Relaxed structures: amorphous Hf71Al19Zr10 oxide

A learned potential made each cell by melting and quenching, and DFT then relaxed it at 0 K.

A cell of the glass, with its volume free (Al6Hf24O65Zr4), relaxed in r2SCAN+rVV10:
99
Lattice="10.6472 0 0 0 10.6472 0 0 0 10.6472" pbc="T T T"
Hf 9.293 0.048 0.068
Hf 1.948 9.288 0.102
O 4.996 2.51 0.175
O 0.374 4.957 0.193
O 6.039 5.033 0.186
Hf 4.487 6.308 0.307
O 2.551 7.411 0.348
O 3.203 4.652 0.36
O 7.754 9.554 0.501
O 1.061 1.6 0.562
O 5.548 8.082 0.618
Hf 6.817 3.038 0.71
Hf 3.03 2.658 0.84
O 3.274 0.005 0.918
Hf 9.201 5.586 0.91
Hf 5.311 10.082 1.177
Hf 1.841 5.665 1.584
O 0.006 6.832 1.735
O 6.438 1.044 1.91
O 9.45 0.678 1.969
O 9.261 3.736 1.962
O 1.174 9.456 2.012
O 1.697 3.596 2.124
O 3.934 6.17 2.318
Zr 0.131 2.371 2.366
O 6.573 3.661 2.595
O 8.08 5.909 2.575
O 3.772 1.792 2.723
Al 0.027 8.281 2.704
O 4.109 9.356 2.848
Hf 2.622 0.07 2.988
O 6.584 9.105 3.029
Hf 7.873 0.052 3.094
O 9.029 8.651 3.304
O 1.813 5.726 3.565
O 0.996 1.018 3.7
Zr 7.344 7.308 3.738
Hf 5.518 2.407 3.763
Hf 8.438 4.018 3.838
O 7.737 2.041 4.072
O 10.136 2.869 4.307
Hf 3.821 5.841 4.338
O 0.608 7.956 4.309
O 5.998 0.437 4.371
O 4.555 4.066 4.495
O 5.404 7.403 4.526
Hf 4.926 9.416 4.696
O 9.832 5.378 4.763
Al 0.796 6.28 4.938
O 8.871 10.563 4.939
O 7.203 5.204 5.044
O 3.187 10.425 4.974
Hf 0.078 1.319 5.566
Hf 9.819 8.801 5.588
O 7.924 7.593 5.722
O 6.025 2.479 5.826
O 2.362 6.088 5.81
Hf 7.32 0.934 6.002
O 0.682 10.036 6.009
O 4.806 6.009 6.411
O 6.35 9.694 6.4
O 10.575 6.985 6.451
Zr 8.83 5.746 6.559
O 4.109 8.523 6.637
O 9.122 1.617 6.73
Hf 5.94 4.299 6.68
O 1.578 1.502 6.929
Hf 6.052 7.62 6.942
O 8.243 3.908 7.001
Hf 2.591 10.129 7.014
O 4.266 3.648 7.544
O 4.333 0.467 7.627
Hf 3.102 6.682 7.589
O 9.401 8.899 7.581
O 6.996 5.993 7.797
O 1.901 8.333 7.868
O 6.908 1.08 8.02
Al 5.86 10.259 8.253
Hf 0.031 7.761 8.456
Hf 8.553 2.502 8.557
O 10.558 3.301 8.554
O 1.579 5.907 8.57
O 9.652 5.963 8.563
O 6.559 8.632 8.639
Hf 4.791 2.208 8.727
O 6.52 3.517 8.738
Zr 1.132 1.653 8.939
O 9.9 0.852 9.018
O 4.579 6.732 8.955
O 2.031 10.462 9.039
Al 0.316 4.879 9.105
Al 7.147 5.257 9.439
O 2.902 2.426 9.476
O 5.385 10.603 9.931
O 8.393 4.188 10.176
O 10.617 9 10.211
Al 7.019 8.217 10.286
O 7.944 6.745 10.359
O 8.046 1.681 10.452

A cell of the glass, with its volume free (Al6Hf24O63Zr3), relaxed in r2SCAN+rVV10:
96
Lattice="10.5769 0 0 0 10.5769 0 0 0 10.5769" pbc="T T T"
O 0.978 3.731 0.007
Hf 1.224 9.321 0.056
O 1.762 0.742 0.333
Hf 4.336 7.177 0.442
Zr 4.03 0.684 0.472
Hf 7.622 2.229 0.57
O 9.856 8.398 0.588
O 8.174 0.267 0.844
O 6.854 4.251 0.83
O 3.745 9.235 0.805
O 3.473 5.282 0.976
O 4.246 2.658 1.204
O 0.93 5.961 1.229
Al 10.459 4.417 1.251
O 8.971 5.637 1.325
O 6.143 7.161 1.376
O 9.347 3.015 1.593
O 5.788 0.555 1.672
O 1.325 8.666 1.963
Hf 10.261 7.317 2.258
O 3.394 0.621 2.384
O 6.915 2.547 2.642
O 3.715 7.174 2.636
Hf 7.619 4.528 2.804
Hf 3.065 9.248 2.84
O 0.697 4.113 2.874
Hf 2.593 5.33 2.922
Hf 7.351 10.547 2.964
Hf 4.903 2.011 3.051
O 7.382 8.599 3.179
O 9.184 0.66 3.444
Hf 10.143 2.409 3.431
O 5.999 5.329 3.443
Hf 5.764 7.369 3.485
O 3.35 3.519 3.618
O 8.89 6.157 3.767
O 1.045 6.484 3.769
O 9.958 8.549 3.826
O 1.067 1.125 3.946
O 4.668 9.063 4.102
O 8.82 3.658 4.256
O 6.415 0.725 4.532
O 1.935 9.21 4.496
O 3.999 1.216 4.64
Hf 10.513 10.189 4.793
Hf 10.302 5.058 4.857
Hf 2.38 2.308 5.055
O 2.861 5.791 5.226
Hf 8.514 7.773 5.19
O 0.583 3.261 5.279
O 6.618 7.255 5.271
O 8.465 9.75 5.537
Hf 1.676 7.518 5.68
Hf 4.207 10.155 5.851
O 10.38 6.713 5.998
O 10.039 0.997 6.412
O 2.453 0.719 6.502
O 0.464 9.119 6.503
Hf 7.159 0.433 6.561
O 3.187 3.23 6.648
O 3.264 8.555 6.651
O 5.915 9.343 6.656
O 9.53 4.527 6.797
O 5.134 0.994 7.117
O 7.579 2.415 7.051
Hf 3.587 5.18 7.082
O 5.191 6.178 7.066
O 8.269 7.291 7.197
Zr 9.602 2.65 7.499
Hf 0.955 0.054 7.692
O 2.179 6.633 7.708
Zr 6.262 7.658 7.653
Al 4.183 2.277 7.762
Al 9.094 5.884 7.843
O 5.202 3.725 8.099
Al 3.058 8.142 8.392
O 7.781 10.435 8.375
O 0.725 1.993 8.475
Al 6.964 3.353 8.476
O 7.655 5.096 8.712
O 2.335 9.702 8.867
O 3.015 4.626 9.029
O 10.27 5.985 9.112
O 4.678 8.063 9.086
O 10.383 10.001 9.3
O 3.397 2.058 9.389
O 8.603 2.737 9.368
O 7.438 7.859 9.581
O 6.092 2.356 9.844
Hf 1.485 5.696 9.782
Al 1.635 2.235 9.939
O 5.419 5.791 9.934
Hf 8.535 9.531 9.938
O 2.302 7.533 10.098
Hf 4.6 3.956 10.25
Hf 7.359 6.07 10.542

A cell of the glass, with its volume free (Al6Hf25O65Zr3), relaxed in r2SCAN+rVV10:
99
Lattice="10.6395 0 0 0 10.6395 0 0 0 10.6395" pbc="T T T"
Hf 9.312 3.894 0.034
Hf 6.161 1.601 0.053
O 2.863 7.56 0.078
O 4.302 0.828 0.172
Al 4.946 4.283 0.421
O 5.706 9.128 0.439
Zr 3.471 9.573 0.632
O 0.546 5.002 0.731
Hf 6.695 7.285 0.737
O 10.256 7.834 1.08
Zr 1.345 6.821 1.214
O 10.323 10.631 1.163
O 10.602 2.547 1.255
Al 1.459 3.588 1.287
O 6.011 5.383 1.251
O 2.171 0.596 1.384
O 5.217 2.939 1.577
O 8.045 8.923 1.602
O 6.892 0.813 1.723
O 8.383 3.662 1.862
O 8.191 6.379 1.945
Hf 3.851 1.576 2.148
O 1.849 8.804 2.066
O 4.373 10.213 2.45
Al 0.927 10.398 2.379
O 2.569 3.106 2.533
O 5.7 7.715 2.455
Hf 6.351 9.816 2.656
O 2.557 6.103 2.806
Hf 7.215 4.963 2.984
Hf 9.087 7.796 3.045
Hf 9.601 2.588 3.15
O 0.269 6.783 3.245
O 0.921 1.181 3.548
Hf 4.309 6.819 3.548
O 0.44 3.812 3.657
O 0.117 9.423 3.747
Al 1.381 8.17 3.786
O 5.378 5.12 3.98
Al 2.06 2.56 4.237
O 3.045 8.491 4.218
O 9.081 0.97 4.267
O 3.697 1.604 4.274
O 7.741 8.897 4.256
O 8.232 3.716 4.366
O 6.212 0.283 4.455
O 8.121 6.371 4.451
Hf 1.356 5.402 4.649
O 2.745 4.022 5.043
O 5.315 7.965 4.951
Hf 0.198 0.345 5.337
O 3.418 6.283 5.445
O 1.076 7.32 5.464
Hf 7.902 10.577 5.615
Hf 4.971 1.157 5.805
O 1.195 2.076 5.805
Hf 6.937 7.494 5.925
Hf 4.554 4.653 5.997
O 10.567 4.784 6.02
Hf 8.493 4.836 6.066
Hf 3.578 8.253 6.131
O 9.624 9.347 6.084
O 6.516 5.437 6.357
O 1.448 9.842 6.561
O 6.902 1.302 6.745
O 4.095 10.269 6.675
O 9.636 1.12 6.814
O 4.405 2.793 6.84
O 7.137 9.189 7.032
O 8.782 6.753 7.104
Zr 0.225 8.17 7.06
Hf 0.295 3.126 7.303
O 8.772 3.46 7.422
O 5.101 7.704 7.436
O 4.002 5.151 7.831
O 2.396 7.906 7.824
O 1.596 4.285 8.121
Hf 2.585 10.315 8.194
O 2.064 1.579 8.377
Hf 8.362 1.55 8.372
Hf 3.243 3.404 8.839
Al 8.834 6.907 8.865
Hf 6.049 9.035 8.875
Hf 3.777 6.749 9.039
O 10.264 7.948 9.007
O 6.811 0.315 9.213
O 4.09 9.411 9.195
O 10.289 2.668 9.264
O 9.642 0.218 9.356
O 5.171 3.184 9.675
O 5.612 6.985 9.711
O 7.831 8.16 9.685
O 8.663 5.517 9.827
O 1.62 10 9.888
O 7.837 2.643 10.031
O 3.518 5.049 10.336
Hf 0.768 1.203 10.352
O 2.181 2.792 10.538
Hf 9.431 9.268 10.61

A cell of the glass, with its volume free (Al6Hf24O65Zr4), relaxed in r2SCAN+rVV10:
99
Lattice="10.7403 0 0 0 10.7403 0 0 0 10.7403" pbc="T T T"
Hf 6.619 0.12 0.176
O 1.903 0.351 0.215
Al 8.489 2.782 0.245
O 0.53 2.854 0.213
O 6.854 2.129 0.324
O 3.467 2.647 0.317
Hf 5.593 6.634 0.284
O 3.565 7.458 0.302
Al 4.009 9.199 0.341
Zr 1.626 6.873 0.401
O 4.644 0.196 0.545
O 6.375 4.798 0.825
Hf 0.292 1.02 1.122
Hf 9.143 8.343 1.252
Hf 2.038 3.817 1.525
O 7.57 6.958 1.554
O 10.665 7.119 1.598
O 7.556 9.942 1.643
O 8.618 3.763 1.667
O 10.221 9.999 1.828
O 3.21 9.487 2.022
Hf 3.555 0.896 2.142
Al 7.617 5.174 2.114
O 1.998 5.945 2.268
O 5.194 6.921 2.256
O 1.819 1.877 2.363
O 3.786 4.365 2.542
O 9.671 1.604 2.663
O 5.11 1.961 2.705
O 0.389 4.128 2.69
Al 9.603 3.344 3.07
Zr 6.572 8.191 3.139
O 8.69 8.536 3.323
O 6.543 4.68 3.442
Zr 3.676 6.364 3.41
Hf 8.794 10.622 3.354
O 9.025 5.465 3.459
Hf 0.248 6.035 3.572
Al 2.995 9.258 3.806
Hf 4.948 3.438 3.989
O 3.784 0.152 4.107
O 6.807 10.06 4.124
O 2.084 7.591 4.159
O 4.62 8.411 4.187
O 9.084 3.245 4.743
O 7.172 7.107 4.697
O 1.592 9.976 4.751
O 4.174 5.328 4.969
O 10.298 7.47 5.032
O 0.987 4.9 5.14
O 3.321 2.822 5.151
Zr 7.664 4.897 5.183
O 9.326 10.21 5.174
Al 0.988 8.452 5.352
O 0.855 1.835 5.482
O 6.318 3.356 5.548
Hf 8.512 8.433 5.55
Hf 5.312 9.967 5.563
Hf 2.561 0.932 5.774
Hf 10.56 3.307 6.19
O 4.921 0.978 6.345
Hf 2.748 4.542 6.288
O 3.549 9.449 6.485
O 6.817 9.188 6.689
O 9.121 4.74 6.756
O 6.756 5.691 6.88
O 1.157 8.183 7.058
Hf 5.9 2.428 7.329
O 3.221 6.289 7.349
O 7.71 1.674 7.391
O 4.283 3.881 7.433
O 8.605 7.522 7.492
O 1.28 4.116 7.598
O 2.425 1.117 7.77
O 9.931 9.928 7.941
Hf 5.106 5.657 8.02
Hf 3.039 8.273 7.98
O 10.317 2.396 8.06
O 5.074 7.761 8.267
Hf 8.221 5.332 8.423
Hf 9.09 0.848 8.479
Hf 10.378 8.058 8.505
Hf 7 8.484 8.604
O 6.477 3.993 8.76
O 10.193 5.977 9.041
O 5.064 1.764 9.141
O 7.325 10.417 9.151
Hf 0.235 4.051 9.312
O 6.936 6.569 9.441
O 3.545 9.693 9.393
Hf 3.22 0.953 9.522
O 1.378 8.074 9.568
O 8.932 3.886 9.706
O 4.506 5.273 9.945
O 8.964 8.417 10.021
Hf 5.322 3.431 10.459
O 1.675 5.013 10.534
O 9.259 1.193 10.55
O 5.823 8.755 10.726
